Relaxed structures: Fm-3m ZrN(100) on Fm-3m Rh(111)

3 cells of ZrN(100) on 5 of Rh(111), with [001] along [1-21]; the film is strained by +1.5% and −2.4% in the plane and +0.4% along its normal. The learned potential PET-MAD placed the film on the substrate, for up to three pairs of terminations. DFT then relaxed up to 6 Å on each side of the interface, with the rest of the substrate held and the rest of the film rigid, and the same atoms of each slab alone.

The interface (18 N, 30 Rh and 18 Zr atoms), relaxed in r2SCAN+rVV10:
66
Lattice="0 4.6473 0 -6.7078 -2.3237 0 0 0 38.4" pbc="T T F"
Rh -5.364 -1.55 6.649
Rh -6.706 0.774 6.649
Rh -4.022 0.774 6.649
Rh -1.339 0.774 6.649
Rh -2.681 3.098 6.649
Rh -6.707 -0.777 8.788
Rh -4.024 -0.777 8.788
Rh -5.366 1.547 8.788
Rh -2.682 1.547 8.788
Rh -1.341 3.87 8.788
Rh -6.702 -2.319 10.951
Rh -5.36 0.005 10.951
Rh -2.677 0.005 10.951
Rh -4.019 2.328 10.951
Rh -1.336 2.328 10.951
Rh -4.017 0.775 13.14
Rh -1.337 0.777 13.142
Rh -2.678 3.099 13.135
Rh -5.359 -1.552 13.153
Rh -6.704 0.771 13.154
Rh -6.704 -0.783 15.318
Rh -4.014 -0.764 15.311
Rh -5.358 1.542 15.316
Rh -2.677 1.564 15.301
Rh -1.341 3.884 15.312
Rh -5.378 0.003 17.538
Rh -2.677 0.021 17.545
Rh -6.683 2.325 17.542
Rh -3.992 2.331 17.499
Rh -1.36 2.331 17.5
Zr -4.901 1.234 19.873
Zr -0.43 1.236 19.872
Zr -2.666 3.493 19.89
N -4.903 -1.109 20.368
N -2.666 1.212 20.377
N -0.428 3.539 20.368
Zr -4.903 -1.107 22.483
N -4.902 1.214 22.492
Zr -2.666 1.21 22.485
N -0.429 1.214 22.492
N -2.665 3.539 22.491
Zr -0.428 3.541 22.483
N -4.902 -1.109 24.848
Zr -4.902 1.215 24.848
N -2.666 1.215 24.848
Zr -0.43 1.215 24.848
Zr -2.666 3.538 24.848
N -0.43 3.538 24.848
Zr -4.902 -1.109 27.147
N -4.902 1.215 27.147
Zr -2.666 1.215 27.147
N -0.43 1.215 27.147
N -2.666 3.538 27.147
Zr -0.43 3.538 27.147
Zr -4.903 1.214 29.427
Zr -0.431 1.214 29.427
Zr -2.667 3.537 29.427
N -4.901 -1.111 29.46
N -2.665 1.213 29.46
N -0.43 3.537 29.46
Zr -4.902 -1.11 31.617
Zr -2.666 1.214 31.617
Zr -0.43 3.538 31.617
N -4.901 1.214 31.823
N -0.429 1.214 31.823
N -2.665 3.538 31.823

The strained slab of Fm-3m ZrN(100) alone (18 N and 18 Zr atoms), relaxed in r2SCAN+rVV10:
36
Lattice="0 4.6473 0 -6.7078 -2.3237 0 0 0 25.6" pbc="T T F"
N -4.9 -1.115 7.02
N -2.664 1.209 7.02
N -0.428 3.533 7.02
Zr -4.899 1.209 7.189
Zr -0.428 1.209 7.189
Zr -2.664 3.533 7.189
N -4.899 1.209 9.34
N -0.427 1.209 9.34
N -2.663 3.533 9.34
Zr -4.899 -1.114 9.397
Zr -2.663 1.209 9.397
Zr -0.428 3.533 9.397
N -4.899 -1.114 11.651
Zr -4.899 1.209 11.651
N -2.663 1.209 11.651
Zr -0.427 1.209 11.651
Zr -2.663 3.533 11.651
N -0.427 3.533 11.651
Zr -4.899 -1.114 13.95
N -4.899 1.209 13.95
Zr -2.663 1.209 13.95
N -0.427 1.209 13.95
N -2.663 3.533 13.95
Zr -0.427 3.533 13.95
Zr -4.901 1.208 16.23
Zr -0.429 1.208 16.23
Zr -2.665 3.532 16.23
N -4.899 -1.116 16.263
N -2.663 1.208 16.263
N -0.427 3.531 16.263
Zr -4.9 -1.115 18.42
Zr -2.664 1.209 18.42
Zr -0.428 3.532 18.42
N -4.899 1.209 18.626
N -0.427 1.209 18.626
N -2.663 3.532 18.626
